Relaxed structures from a DFT study of the etch step (*Si)SiF3 + HF(g) + HF(g) → *SiH + HF(g) + SiF4(g) (HF breaking the last Si-Si back bond, with a second HF as the proton's relay; once the site has reacted with 2 HF) on Si(110), with one H on each top Si atom

They can include metastable forms, forms that only their symmetry keeps from distorting, and reference structures, such as a clean host or a free molecule. Many lattices were held, and may come from another functional. Learned potentials proposed many of the starting structures, and made any amorphous part.

A slab (5 F, 27 H and 60 Si atoms), relaxed in r2SCAN+rVV10 with the first 24 atoms held:
92
Lattice="11.531 0 0 0 10.8715 0 0 0 27.5" pbc="T T F"
H 0 0.874 6
H 3.844 0.874 6
H 7.687 0.874 6
H 1.922 3.203 6
H 5.766 3.203 6
H 9.609 3.203 6
H 0 6.309 6
H 3.844 6.309 6
H 7.687 6.309 6
H 1.922 8.639 6
H 5.766 8.639 6
H 9.609 8.639 6
Si 0 0 7.214
Si 3.844 0 7.214
Si 7.687 0 7.214
Si 1.922 4.077 7.214
Si 5.766 4.077 7.214
Si 9.609 4.077 7.214
Si 0 5.436 7.214
Si 3.844 5.436 7.214
Si 7.687 5.436 7.214
Si 1.922 9.513 7.214
Si 5.766 9.513 7.214
Si 9.609 9.513 7.214
Si 3.856 1.37 9.123
Si 7.679 1.37 9.121
Si 11.524 1.387 9.103
Si 1.93 2.714 9.113
Si 9.595 2.722 9.119
Si 0 6.788 9.116
Si 3.858 6.785 9.123
Si 7.677 6.775 9.144
Si 1.925 8.144 9.113
Si 9.606 8.141 9.119
Si 5.77 8.152 9.123
Si 5.766 2.742 9.197
Si 3.85 0.004 11.027
Si 7.7 0.001 11.02
Si 11.52 0.053 11.014
Si 1.934 4.06 11.028
Si 3.844 5.429 11.046
Si 11.527 5.389 11
Si 5.776 9.527 11.026
Si 9.63 9.535 11.005
Si 1.897 9.571 10.972
Si 9.596 4.053 11.051
Si 7.686 5.421 11.086
Si 5.765 4.06 11.216
Si 3.775 6.923 12.838
Si 1.84 8.19 12.827
Si 7.704 6.847 12.942
Si 11.528 6.771 12.866
Si 5.758 8.176 12.934
Si 9.645 8.158 12.888
Si 3.809 1.278 13.002
Si 7.737 1.273 12.992
Si 0.004 1.381 12.959
Si 1.941 2.716 12.955
Si 9.601 2.729 12.998
Si 5.781 2.567 13.164
H 5.038 4.875 14.376
Si 3.785 5.595 14.711
Si 0.008 0.001 14.848
Si 1.974 4.131 14.822
Si 0.063 5.462 14.795
Si 1.828 9.414 14.789
Si 9.698 9.451 14.828
Si 9.678 4.143 14.881
Si 5.748 9.475 14.885
Si 3.737 10.711 14.866
Si 7.755 10.708 14.853
Si 8.019 5.804 15.01
Si 5.875 2.861 15.558
H 6.708 5.418 15.578
H 8.548 6.843 15.931
H 7.924 0.695 16.047
H 0.066 6.352 15.994
H 3.982 6.35 15.976
H 1.788 8.492 15.963
H 9.792 8.607 16.049
H 3.494 0.666 16.078
H 0.029 0.836 16.081
H 2.003 3.316 16.07
H 9.789 3.317 16.113
H 5.759 8.548 16.056
F 7.306 3.16 16.174
F 5.643 1.424 16.268
F 4.854 3.705 16.436
H 6.499 1.058 17.73
F 9.571 1.078 17.976
H 8.671 1.032 18.23
F 6.996 0.904 18.51

A slab (5 F, 27 H and 60 Si atoms), relaxed in r2SCAN+rVV10 with the first 24 atoms held:
92
Lattice="11.531 0 0 0 10.8715 0 0 0 27.5" pbc="T T F"
H 0 0.874 6
H 3.844 0.874 6
H 7.687 0.874 6
H 1.922 3.203 6
H 5.766 3.203 6
H 9.609 3.203 6
H 0 6.309 6
H 3.844 6.309 6
H 7.687 6.309 6
H 1.922 8.639 6
H 5.766 8.639 6
H 9.609 8.639 6
Si 0 0 7.214
Si 3.844 0 7.214
Si 7.687 0 7.214
Si 1.922 4.077 7.214
Si 5.766 4.077 7.214
Si 9.609 4.077 7.214
Si 0 5.436 7.214
Si 3.844 5.436 7.214
Si 7.687 5.436 7.214
Si 1.922 9.513 7.214
Si 5.766 9.513 7.214
Si 9.609 9.513 7.214
Si 0.002 1.365 9.121
Si 3.846 1.359 9.126
Si 7.685 1.359 9.125
Si 1.925 2.72 9.125
Si 5.766 2.719 9.123
Si 9.607 2.718 9.123
Si 0.001 6.795 9.123
Si 3.844 6.792 9.135
Si 7.686 6.794 9.133
Si 5.765 8.15 9.125
Si 9.61 8.15 9.123
Si 1.922 8.151 9.125
Si 0.002 0.006 11.033
Si 1.926 4.083 11.038
Si 5.766 4.08 11.038
Si 9.607 4.085 11.033
Si 0.002 5.438 11.041
Si 1.917 9.514 11.037
Si 5.764 9.501 11.047
Si 9.617 9.516 11.033
Si 3.843 10.862 11.037
Si 7.687 10.857 11.033
Si 3.846 5.439 11.063
Si 7.685 5.439 11.059
Si 7.688 1.337 12.95
Si 0.003 1.375 12.942
Si 1.932 2.719 12.945
Si 5.766 2.678 12.915
Si 9.597 2.706 12.93
Si 3.839 1.344 12.953
Si 0.002 6.799 12.956
Si 3.842 6.798 12.988
Si 7.694 6.807 12.976
Si 1.921 8.164 12.959
Si 5.765 8.157 12.983
Si 9.617 8.166 12.952
H 5.772 3.526 14.139
Si 0.003 0.022 14.85
Si 9.62 4.081 14.82
Si 0.002 5.403 14.845
Si 1.898 4.055 14.864
Si 1.911 9.541 14.865
Si 5.768 9.529 14.889
Si 9.629 9.536 14.86
Si 3.842 10.867 14.876
Si 7.698 10.86 14.872
Si 3.604 5.628 15.017
Si 7.914 5.654 15.012
H 4.855 5.011 15.5
H 6.661 5.05 15.497
H 9.67 3.18 16.028
H 3.187 6.633 16.035
H 8.362 6.65 16.024
H -0.001 0.894 16.064
H 3.829 0.884 16.076
H 7.717 0.877 16.073
H 1.866 3.185 16.075
H 11.513 6.253 16.074
H 5.768 8.645 16.095
H 1.873 8.691 16.09
H 9.668 8.687 16.086
F 5.914 2.774 16.748
H 8.681 3.462 17.289
F 3.817 3.237 18.069
Si 5.379 3.377 18.092
F 8.205 3.671 18.065
F 5.713 4.896 18.208
F 5.92 2.572 19.312

A slab (5 F, 27 H and 60 Si atoms), relaxed in r2SCAN+rVV10 with the first 24 atoms held:
92
Lattice="11.531 0 0 0 10.8715 0 0 0 27.5" pbc="T T F"
H 0 0.874 6
H 3.844 0.874 6
H 7.687 0.874 6
H 1.922 3.203 6
H 5.766 3.203 6
H 9.609 3.203 6
H 0 6.309 6
H 3.844 6.309 6
H 7.687 6.309 6
H 1.922 8.639 6
H 5.766 8.639 6
H 9.609 8.639 6
Si 0 0 7.214
Si 3.844 0 7.214
Si 7.687 0 7.214
Si 1.922 4.077 7.214
Si 5.766 4.077 7.214
Si 9.609 4.077 7.214
Si 0 5.436 7.214
Si 3.844 5.436 7.214
Si 7.687 5.436 7.214
Si 1.922 9.513 7.214
Si 5.766 9.513 7.214
Si 9.609 9.513 7.214
Si 0 1.365 9.121
Si 3.846 1.359 9.125
Si 7.686 1.36 9.125
Si 1.925 2.719 9.125
Si 5.765 2.719 9.123
Si 9.607 2.719 9.124
Si 0 6.794 9.123
Si 3.845 6.793 9.134
Si 7.686 6.792 9.135
Si 1.921 8.15 9.123
Si 5.766 8.15 9.125
Si 9.609 8.15 9.125
Si 0 0.006 11.033
Si 1.924 4.082 11.039
Si 5.764 4.08 11.039
Si 9.607 4.083 11.036
Si 0 5.437 11.04
Si 1.915 9.515 11.032
Si 5.767 9.501 11.047
Si 9.616 9.514 11.037
Si 3.844 10.858 11.034
Si 7.688 10.86 11.034
Si 3.845 5.439 11.061
Si 7.686 5.438 11.063
Si 0.002 1.375 12.942
Si 7.693 1.351 12.945
Si 1.934 2.717 12.946
Si 5.759 2.676 12.916
Si 9.605 2.718 12.942
Si 1.916 8.164 12.95
Si 3.837 1.337 12.951
Si 0.002 6.795 12.957
Si 3.839 6.805 12.979
Si 7.692 6.795 12.99
Si 5.769 8.154 12.98
Si 9.613 8.159 12.956
H 5.753 3.52 14.143
Si 0 0.022 14.849
Si 0.015 5.4 14.845
Si 1.918 4.058 14.863
Si 9.643 4.063 14.854
Si 1.901 9.533 14.859
Si 5.758 9.527 14.886
Si 9.627 9.536 14.863
Si 3.83 10.859 14.872
Si 7.691 10.854 14.85
Si 7.92 5.616 15.015
Si 3.604 5.653 15.014
H 6.672 4.97 15.459
H 4.875 5.088 15.509
H 3.156 6.659 16.017
H 3.809 0.865 16.079
H 7.698 0.871 16.063
H 11.529 0.891 16.065
H 1.89 3.188 16.075
H 9.682 3.184 16.061
H 0.011 6.256 16.07
H 8.308 6.613 16.051
H 1.861 8.685 16.085
H 5.773 8.652 16.098
H 9.65 8.691 16.092
F 5.536 2.787 16.782
H 7.966 2.12 17.294
F 7.947 2.677 18.04
F 3.746 4.067 18.029
Si 5.239 3.593 18.095
F 6.142 4.86 18.198
F 5.396 2.674 19.344

A slab (5 F, 27 H and 60 Si atoms), relaxed in r2SCAN+rVV10 with the first 24 atoms held:
92
Lattice="11.531 0 0 0 10.8715 0 0 0 27.5" pbc="T T F"
H 0 0.874 6
H 3.844 0.874 6
H 7.687 0.874 6
H 1.922 3.203 6
H 5.766 3.203 6
H 9.609 3.203 6
H 0 6.309 6
H 3.844 6.309 6
H 7.687 6.309 6
H 1.922 8.639 6
H 5.766 8.639 6
H 9.609 8.639 6
Si 0 0 7.214
Si 3.844 0 7.214
Si 7.687 0 7.214
Si 1.922 4.077 7.214
Si 5.766 4.077 7.214
Si 9.609 4.077 7.214
Si 0 5.436 7.214
Si 3.844 5.436 7.214
Si 7.687 5.436 7.214
Si 1.922 9.513 7.214
Si 5.766 9.513 7.214
Si 9.609 9.513 7.214
Si 0.001 1.366 9.12
Si 3.845 1.36 9.124
Si 7.685 1.361 9.123
Si 1.925 2.72 9.125
Si 5.765 2.721 9.128
Si 9.607 2.719 9.125
Si 0 6.793 9.123
Si 3.844 6.792 9.134
Si 7.686 6.792 9.133
Si 1.921 8.149 9.124
Si 5.765 8.149 9.125
Si 9.61 8.149 9.122
Si 0.002 0.008 11.032
Si 1.924 4.081 11.04
Si 5.765 4.081 11.048
Si 9.607 4.083 11.039
Si 0.001 5.436 11.04
Si 1.915 9.514 11.033
Si 5.764 9.502 11.045
Si 9.618 9.516 11.03
Si 3.842 10.86 11.031
Si 7.688 10.857 11.027
Si 3.844 5.439 11.063
Si 7.686 5.438 11.061
Si 3.834 1.334 12.95
Si 7.693 1.344 12.936
Si 0 1.375 12.943
Si 1.932 2.716 12.948
Si 5.76 2.668 12.924
Si 9.601 2.717 12.947
Si 9.618 8.162 12.946
Si 0.003 6.796 12.955
Si 3.838 6.804 12.982
Si 7.694 6.808 12.976
Si 1.917 8.167 12.955
Si 5.765 8.158 12.978
H 5.769 3.487 14.17
Si 11.529 5.4 14.842
Si 7.696 10.837 14.834
Si 0.003 0.021 14.851
Si 1.902 4.06 14.865
Si 9.623 4.063 14.862
Si 1.907 9.537 14.866
Si 5.753 9.522 14.89
Si 9.636 9.528 14.857
Si 3.834 10.867 14.879
Si 3.607 5.634 15.009
Si 7.922 5.644 15.003
H 4.868 5.026 15.474
H 6.654 5.049 15.465
H 7.745 0.879 16.032
H 3.199 6.637 16.033
H 8.338 6.643 16.027
H 3.825 0.891 16.07
H 11.523 0.889 16.067
H 1.878 3.194 16.081
H 9.646 3.198 16.078
H 11.525 6.258 16.066
H 5.775 8.646 16.101
H 1.866 8.683 16.089
H 9.653 8.684 16.086
H 6.644 0.71 17.246
F 7.015 3.179 17.405
F 4.445 3.103 17.5
F 5.99 0.696 17.914
Si 5.742 3.583 18.226
F 5.706 5.146 18.306
F 5.818 3.014 19.674

A slab (5 F, 27 H and 60 Si atoms), relaxed in r2SCAN+rVV10 with the first 24 atoms held:
92
Lattice="11.531 0 0 0 10.8715 0 0 0 27.5" pbc="T T F"
H 0 0.874 6
H 3.844 0.874 6
H 7.687 0.874 6
H 1.922 3.203 6
H 5.766 3.203 6
H 9.609 3.203 6
H 0 6.309 6
H 3.844 6.309 6
H 7.687 6.309 6
H 1.922 8.639 6
H 5.766 8.639 6
H 9.609 8.639 6
Si 0 0 7.214
Si 3.844 0 7.214
Si 7.687 0 7.214
Si 1.922 4.077 7.214
Si 5.766 4.077 7.214
Si 9.609 4.077 7.214
Si 0 5.436 7.214
Si 3.844 5.436 7.214
Si 7.687 5.436 7.214
Si 1.922 9.513 7.214
Si 5.766 9.513 7.214
Si 9.609 9.513 7.214
Si 0.008 1.388 9.102
Si 3.854 1.367 9.126
Si 7.676 1.369 9.127
Si 1.939 2.719 9.117
Si 9.601 2.713 9.115
Si 0 6.788 9.114
Si 3.854 6.778 9.141
Si 7.673 6.784 9.123
Si 1.924 8.141 9.116
Si 9.605 8.146 9.114
Si 5.762 8.154 9.126
Si 5.766 2.74 9.194
Si 3.833 -0.001 11.031
Si 7.682 0.016 11.042
Si 0.01 0.055 11.014
Si 1.937 4.048 11.048
Si 9.598 4.056 11.035
Si 0.005 5.383 10.993
Si 7.688 5.425 11.043
Si 1.902 9.537 10.999
Si 5.76 9.531 11.031
Si 9.632 9.576 10.972
Si 3.845 5.42 11.077
Si 5.764 4.06 11.208
Si 7.762 6.923 12.831
Si 9.697 8.187 12.819
Si 0.007 6.766 12.852
Si 3.834 6.848 12.93
Si 1.89 8.15 12.871
Si 5.78 8.177 12.936
Si 3.796 1.263 13.013
Si 7.723 1.291 13.027
Si 11.523 1.38 12.962
Si 1.931 2.719 12.994
Si 9.594 2.732 12.98
Si 5.741 2.58 13.159
H 6.559 4.81 14.317
Si 7.759 5.592 14.701
Si 11.491 5.492 14.801
Si 1.847 9.43 14.813
Si 9.702 9.394 14.789
Si 11.529 10.845 14.834
Si 1.853 4.149 14.861
Si 9.587 4.158 14.851
Si 5.797 9.465 14.895
Si 3.787 10.695 14.887
Si 7.803 10.707 14.882
Si 3.546 5.768 14.979
Si 5.588 2.843 15.545
H 4.871 5.314 15.458
H 7.47 6.326 15.96
H 0.013 6.406 15.973
H 3.106 6.785 15.971
H 9.745 8.467 15.959
H 1.742 8.569 16.024
H 3.626 0.639 16.118
H 8.068 0.63 16.109
H 11.52 0.804 16.075
H 1.729 3.339 16.103
H 9.536 3.328 16.089
H 5.791 8.525 16.056
F 5.937 1.424 16.171
F 4.164 3.093 16.194
F 6.563 3.747 16.465
F 9.679 5.873 17.665
H 7.266 4.156 17.936
H 9.006 5.394 18.112
F 7.753 4.471 18.672

A slab (5 F, 27 H and 60 Si atoms), relaxed in r2SCAN+rVV10 with the first 24 atoms held:
92
Lattice="11.531 0 0 0 10.8715 0 0 0 27.5" pbc="T T F"
H 0 0.874 6
H 3.844 0.874 6
H 7.687 0.874 6
H 1.922 3.203 6
H 5.766 3.203 6
H 9.609 3.203 6
H 0 6.309 6
H 3.844 6.309 6
H 7.687 6.309 6
H 1.922 8.639 6
H 5.766 8.639 6
H 9.609 8.639 6
Si 0 0 7.214
Si 3.844 0 7.214
Si 7.687 0 7.214
Si 1.922 4.077 7.214
Si 5.766 4.077 7.214
Si 9.609 4.077 7.214
Si 0 5.436 7.214
Si 3.844 5.436 7.214
Si 7.687 5.436 7.214
Si 1.922 9.513 7.214
Si 5.766 9.513 7.214
Si 9.609 9.513 7.214
Si 0.009 1.389 9.101
Si 3.853 1.367 9.127
Si 7.676 1.37 9.125
Si 1.939 2.721 9.118
Si 9.602 2.713 9.113
Si 0 6.787 9.116
Si 3.854 6.776 9.143
Si 7.672 6.784 9.123
Si 1.925 8.14 9.117
Si 9.605 8.145 9.113
Si 5.76 8.153 9.123
Si 5.765 2.741 9.196
Si 3.832 0.003 11.034
Si 7.678 0.011 11.034
Si 0.012 0.054 11.011
Si 9.597 4.059 11.029
Si 0.007 5.384 10.998
Si 7.686 5.426 11.045
Si 1.904 9.537 10.998
Si 5.756 9.53 11.025
Si 9.633 9.578 10.97
Si 1.938 4.048 11.052
Si 3.845 5.42 11.082
Si 5.763 4.058 11.214
Si 7.76 6.926 12.831
Si 9.695 8.19 12.817
Si 0.007 6.773 12.857
Si 3.83 6.848 12.937
Si 1.891 8.158 12.876
Si 5.776 8.177 12.929
Si 3.796 1.256 13.025
Si 7.717 1.284 13.016
Si 11.528 1.379 12.958
Si 1.935 2.721 13
Si 9.591 2.716 12.959
Si 5.741 2.576 13.167
H 6.524 4.859 14.343
Si 7.757 5.597 14.702
Si 9.567 4.137 14.822
Si 11.472 5.474 14.791
Si 1.839 9.424 14.829
Si 9.704 9.401 14.784
Si -0.001 10.851 14.832
Si 1.853 4.155 14.868
Si 5.793 9.452 14.893
Si 3.781 10.683 14.902
Si 7.797 10.699 14.868
Si 3.533 5.791 14.999
H 4.853 5.341 15.495
Si 5.623 2.899 15.554
H 7.539 6.344 15.967
H 11.476 6.362 15.991
H 3.077 6.815 15.975
H 1.7 8.55 16.021
H 5.812 8.5 16.041
H 9.744 8.481 15.96
H 8.055 0.627 16.096
H 3.631 0.658 16.113
H 11.512 0.815 16.07
H 1.729 3.344 16.109
H 9.529 3.326 16.073
F 5.936 1.452 16.206
F 4.183 3.114 16.184
F 6.61 3.761 16.452
H 5.769 0.53 17.608
F 3.671 9.188 17.788
H 4.388 9.73 18.054
F 5.677 10.777 18.302

A slab (5 F, 27 H and 60 Si atoms), relaxed in r2SCAN+rVV10 with the first 24 atoms held:
92
Lattice="11.531 0 0 0 10.8715 0 0 0 27.5" pbc="T T F"
H 0 0.874 6
H 3.844 0.874 6
H 7.687 0.874 6
H 1.922 3.203 6
H 5.766 3.203 6
H 9.609 3.203 6
H 0 6.309 6
H 3.844 6.309 6
H 7.687 6.309 6
H 1.922 8.639 6
H 5.766 8.639 6
H 9.609 8.639 6
Si 0 0 7.214
Si 3.844 0 7.214
Si 7.687 0 7.214
Si 1.922 4.077 7.214
Si 5.766 4.077 7.214
Si 9.609 4.077 7.214
Si 0 5.436 7.214
Si 3.844 5.436 7.214
Si 7.687 5.436 7.214
Si 1.922 9.513 7.214
Si 5.766 9.513 7.214
Si 9.609 9.513 7.214
Si 0.01 1.388 9.101
Si 3.853 1.365 9.129
Si 7.675 1.369 9.125
Si 1.939 2.721 9.119
Si 9.602 2.711 9.109
Si 0.001 6.788 9.117
Si 3.853 6.776 9.143
Si 7.672 6.785 9.121
Si 1.926 8.141 9.118
Si 9.606 8.144 9.112
Si 5.76 8.154 9.125
Si 5.764 2.74 9.195
Si 3.831 0 11.037
Si 7.677 0.008 11.035
Si 0.012 0.052 11.011
Si 9.599 4.061 11.019
Si 0.007 5.387 11
Si 7.688 5.427 11.041
Si 1.902 9.533 11.005
Si 5.755 9.526 11.032
Si 9.633 9.576 10.968
Si 1.938 4.05 11.052
Si 3.846 5.422 11.083
Si 5.765 4.06 11.209
Si 7.767 6.916 12.834
Si 9.696 8.187 12.814
Si 9.591 2.725 12.946
Si 0.003 6.766 12.87
Si 3.833 6.847 12.941
Si 1.89 8.152 12.886
Si 5.785 8.172 12.94
Si 3.798 1.272 13.017
Si 7.721 1.289 13.011
Si 11.523 1.381 12.955
Si 1.927 2.725 13
Si 5.746 2.584 13.161
H 6.505 4.879 14.329
Si 7.745 5.595 14.714
Si 9.547 4.122 14.824
Si 11.446 5.468 14.808
Si 1.852 9.448 14.823
Si 9.707 9.398 14.78
Si 11.527 10.856 14.833
Si 1.827 4.15 14.873
Si 5.802 9.468 14.894
Si 3.801 10.706 14.891
Si 7.808 10.708 14.866
Si 3.514 5.779 14.995
Si 5.597 2.895 15.545
H 4.824 5.326 15.509
H 9.52 3.238 16.021
H 7.521 6.358 15.964
H 11.457 6.36 16.004
H 3.053 6.807 15.964
H 9.745 8.48 15.957
H 1.74 8.593 16.037
H 3.672 0.645 16.128
H 8.091 0.622 16.096
H 11.504 0.817 16.073
F 4.136 3.057 16.136
H 1.71 3.337 16.113
H 5.798 8.539 16.063
F 6.015 1.51 16.246
F 6.514 3.834 16.46
H 7.435 2.229 17.678
F 8.977 4.934 17.987
H 8.659 4.069 18.143
F 8.096 2.427 18.303

A slab (5 F, 27 H and 60 Si atoms), relaxed in r2SCAN+rVV10 with the first 24 atoms held:
92
Lattice="11.531 0 0 0 10.8715 0 0 0 27.5" pbc="T T F"
H 0 0.874 6
H 3.844 0.874 6
H 7.687 0.874 6
H 1.922 3.203 6
H 5.766 3.203 6
H 9.609 3.203 6
H 0 6.309 6
H 3.844 6.309 6
H 7.687 6.309 6
H 1.922 8.639 6
H 5.766 8.639 6
H 9.609 8.639 6
Si 0 0 7.214
Si 3.844 0 7.214
Si 7.687 0 7.214
Si 1.922 4.077 7.214
Si 5.766 4.077 7.214
Si 9.609 4.077 7.214
Si 0 5.436 7.214
Si 3.844 5.436 7.214
Si 7.687 5.436 7.214
Si 1.922 9.513 7.214
Si 5.766 9.513 7.214
Si 9.609 9.513 7.214
Si 0.011 1.388 9.101
Si 3.853 1.366 9.128
Si 7.676 1.369 9.123
Si 1.939 2.722 9.119
Si 9.602 2.712 9.111
Si 0.002 6.787 9.117
Si 3.853 6.775 9.144
Si 7.672 6.786 9.122
Si 1.926 8.141 9.118
Si 9.607 8.143 9.111
Si 5.759 8.153 9.124
Si 5.765 2.74 9.195
Si 3.829 0.002 11.037
Si 7.68 0.001 11.026
Si 0.013 0.054 11.012
Si 9.597 4.063 11.022
Si 0.007 5.388 11.002
Si 7.685 5.429 11.042
Si 1.902 9.532 11.006
Si 5.752 9.528 11.028
Si 9.637 9.572 10.968
Si 1.938 4.051 11.051
Si 3.846 5.422 11.086
Si 5.765 4.06 11.209
Si 7.758 6.927 12.832
Si 9.697 8.184 12.817
Si 9.59 2.719 12.946
Si 0.004 6.758 12.878
Si 3.831 6.843 12.948
Si 1.887 8.149 12.886
Si 5.775 8.177 12.936
Si 3.8 1.275 13.015
Si 7.717 1.289 12.993
Si 11.528 1.387 12.953
Si 1.934 2.731 13.001
Si 5.75 2.587 13.161
H 6.476 4.911 14.379
Si 7.742 5.606 14.707
Si 9.542 4.131 14.811
Si 11.461 5.45 14.815
Si 1.841 9.448 14.818
Si 9.71 9.404 14.778
Si 7.796 10.697 14.838
Si 11.526 10.868 14.832
Si 1.851 4.139 14.888
Si 5.782 9.469 14.894
Si 3.781 10.714 14.893
Si 3.51 5.798 15.016
Si 5.651 2.855 15.55
H 4.817 5.412 15.591
H 2.979 6.839 15.935
H 9.469 3.298 16.043
H 11.455 6.349 16.007
H 7.57 6.367 15.971
H 9.743 8.489 15.957
H 1.719 8.604 16.038
H 3.628 0.657 16.125
H 8.068 0.653 16.059
H 11.5 0.829 16.071
H 1.75 3.312 16.115
H 5.798 8.538 16.062
F 5.944 1.409 16.153
F 4.212 3.122 16.154
F 6.647 3.722 16.434
H 8.723 1.258 17.369
F 11.363 2.934 17.845
H 10.576 2.454 18.006
F 9.129 1.549 18.163
